Relaxed surfaces of Pd2PtSb3 (P6322)

Miller indices refer to the conventional cell with roughly a = 7.1 Å, c = 5.6 Å. A slab's termination, or an adsorbate's site, needn't be the most stable one. Unless it was free, the lattice is the bulk crystal's, which may come from another functional.

A (11-20) slab with H added as an adsorbate (1 H, 8 Pd, 4 Pt and 12 Sb atoms), relaxed in RPBE with the first 12 atoms held:
25
Lattice="5.7235 0 0 0 12.5579 0 0 0 20.3224" pbc="T T F"
Sb 0 0 6.032
Sb 0.121 4.16 6.029
Sb 5.603 8.398 6.029
Pd 4.265 2.136 7.166
Pd 4.327 6.202 7.192
Pd 1.397 6.356 7.192
Pd 1.458 10.422 7.166
Pt 1.356 2.047 7.267
Pt 4.367 10.511 7.267
Sb 2.862 0 8.189
Sb 2.77 4.198 8.157
Sb 2.953 8.36 8.157
Sb 0.023 6.281 9.606
Sb 0.1 10.474 9.646
Sb 5.665 2.095 9.681
Pt 4.225 4.246 10.542
Pd 1.485 0.059 10.63
Pd 4.277 12.493 10.622
Pd 1.42 4.173 10.665
Pt 1.509 8.334 10.728
Pd 4.331 8.391 10.803
Sb 2.994 2.128 11.794
H 0.207 8.331 11.806
Sb 2.895 6.229 11.88
Sb 2.81 10.495 11.859

A (11-20) slab with H added as an adsorbate (1 H, 8 Pd, 4 Pt and 12 Sb atoms), relaxed in RPBE with the first 12 atoms held:
25
Lattice="5.7235 0 0 0 12.5579 0 0 0 20.3224" pbc="T T F"
Sb 0 0 6.032
Sb 0.121 4.16 6.029
Sb 5.603 8.398 6.029
Pd 4.265 2.136 7.166
Pd 4.327 6.202 7.192
Pd 1.397 6.356 7.192
Pd 1.458 10.422 7.166
Pt 1.356 2.047 7.267
Pt 4.367 10.511 7.267
Sb 2.862 0 8.189
Sb 2.77 4.198 8.157
Sb 2.953 8.36 8.157
Sb 5.639 2.097 9.638
Sb 0.088 10.467 9.637
Sb 5.721 6.284 9.653
Pt 4.201 4.223 10.549
Pt 1.524 8.339 10.55
Pd 1.398 4.147 10.665
Pd 4.326 8.426 10.668
Pd 1.445 0.058 10.77
Pd 4.278 12.507 10.771
H 0.002 0.007 11.777
Sb 2.865 6.283 11.809
Sb 2.954 2.17 11.864
Sb 2.767 10.395 11.865

A (11-20) slab with H added as an adsorbate (1 H, 8 Pd, 4 Pt and 12 Sb atoms), relaxed in RPBE with the first 12 atoms held:
25
Lattice="5.7235 0 0 0 12.5579 0 0 0 20.3224" pbc="T T F"
Sb 0 0 6.032
Sb 0.121 4.16 6.029
Sb 5.603 8.398 6.029
Pd 4.265 2.136 7.166
Pd 4.327 6.202 7.192
Pd 1.397 6.356 7.192
Pd 1.458 10.422 7.166
Pt 1.356 2.047 7.267
Pt 4.367 10.511 7.267
Sb 2.862 0 8.189
Sb 2.77 4.198 8.157
Sb 2.953 8.36 8.157
Sb 0.011 6.266 9.632
Sb 0.094 10.471 9.635
Sb 5.646 2.083 9.669
Pt 4.22 4.232 10.566
Pt 1.503 8.298 10.566
Pd 1.471 0.089 10.658
Pd 1.406 4.146 10.689
Pd 4.348 8.36 10.676
Pd 4.286 12.528 10.658
Sb 2.81 10.426 11.675
Sb 2.992 2.134 11.818
Sb 2.866 6.271 11.823
H 2.664 10.336 13.401

A (11-20) slab with S added as an adsorbate (8 Pd, 4 Pt, 1 S and 12 Sb atoms), relaxed in RPBE with the first 12 atoms held:
25
Lattice="5.7235 0 0 0 12.5579 0 0 0 20.3224" pbc="T T F"
Sb 0 0 6.032
Sb 0.121 4.16 6.029
Sb 5.603 8.398 6.029
Pd 4.265 2.136 7.166
Pd 4.327 6.202 7.192
Pd 1.397 6.356 7.192
Pd 1.458 10.422 7.166
Pt 1.356 2.047 7.267
Pt 4.367 10.511 7.267
Sb 2.862 0 8.189
Sb 2.77 4.198 8.157
Sb 2.953 8.36 8.157
Sb 0.076 10.479 9.613
Sb 5.53 2.011 9.653
Sb 0.103 6.26 9.666
Pd 1.644 0.165 10.569
Pd 1.429 3.981 10.626
Pt 4.244 4.258 10.553
Pd 4.321 8.33 10.558
Pt 1.518 8.401 10.604
Pd 4.4 12.339 11.106
Sb 2.825 6.26 11.753
Sb 3.087 2.167 11.884
Sb 2.48 10.484 12.076
S 0.515 12.036 12.652

A (11-20) slab with S added as an adsorbate (8 Pd, 4 Pt, 1 S and 12 Sb atoms), relaxed in RPBE with the first 12 atoms held:
25
Lattice="5.7235 0 0 0 12.5579 0 0 0 20.3224" pbc="T T F"
Sb 0 0 6.032
Sb 0.121 4.16 6.029
Sb 5.603 8.398 6.029
Pd 4.265 2.136 7.166
Pd 4.327 6.202 7.192
Pd 1.397 6.356 7.192
Pd 1.458 10.422 7.166
Pt 1.356 2.047 7.267
Pt 4.367 10.511 7.267
Sb 2.862 0 8.189
Sb 2.77 4.198 8.157
Sb 2.953 8.36 8.157
Sb 5.454 2.027 9.648
Sb 0.159 6.172 9.628
Sb 0.264 10.457 9.653
Pd 1.422 3.852 10.543
Pd 1.455 0.202 10.629
Pt 4.215 4.328 10.601
Pd 4.086 8.705 10.558
Pd 4.236 12.29 10.639
Pt 1.337 8.191 11.035
Sb 3.121 2.081 11.818
Sb 2.569 10.559 11.94
Sb 3.253 6.405 12.005
S 5.268 8.004 12.566

A (11-20) slab with S added as an adsorbate (8 Pd, 4 Pt, 1 S and 12 Sb atoms), relaxed in RPBE with the first 12 atoms held:
25
Lattice="5.7235 0 0 0 12.5579 0 0 0 20.3224" pbc="T T F"
Sb 0 0 6.032
Sb 0.121 4.16 6.029
Sb 5.603 8.398 6.029
Pd 4.265 2.136 7.166
Pd 4.327 6.202 7.192
Pd 1.397 6.356 7.192
Pd 1.458 10.422 7.166
Pt 1.356 2.047 7.267
Pt 4.367 10.511 7.267
Sb 2.862 0 8.189
Sb 2.77 4.198 8.157
Sb 2.953 8.36 8.157
Sb 5.572 2.063 9.523
Sb 0.083 6.207 9.649
Sb 0.162 10.515 9.668
Pt 1.53 8.319 10.528
Pt 4.218 4.22 10.615
Pd 4.345 8.411 10.639
Pd 1.392 4.03 10.722
Pd 4.246 12.462 10.673
Pd 1.426 0.139 10.763
Sb 2.864 6.277 11.771
Sb 2.743 10.419 11.787
Sb 3.816 2.1 12.224
S 1.392 2.083 12.349

A (11-20) slab (8 Pd, 4 Pt and 12 Sb atoms), relaxed in RPBE with the first 12 atoms held:
24
Lattice="5.7235 0 0 0 12.5579 0 0 0 20.3224" pbc="T T F"
Sb 0 0 6.032
Sb 0.121 4.16 6.029
Sb 5.603 8.398 6.029
Pd 4.265 2.136 7.166
Pd 4.327 6.202 7.192
Pd 1.397 6.356 7.192
Pd 1.458 10.422 7.166
Pt 1.356 2.047 7.267
Pt 4.367 10.511 7.267
Sb 2.862 0 8.189
Sb 2.77 4.198 8.157
Sb 2.953 8.36 8.157
Sb 0.002 6.281 9.643
Sb 5.651 2.092 9.673
Sb 0.076 10.47 9.672
Pt 4.211 4.234 10.547
Pd 1.462 0.063 10.632
Pt 1.514 8.329 10.551
Pd 4.265 12.499 10.63
Pd 1.401 4.157 10.674
Pd 4.324 8.403 10.671
Sb 2.981 2.12 11.791
Sb 2.862 6.279 11.807
Sb 2.749 10.442 11.791
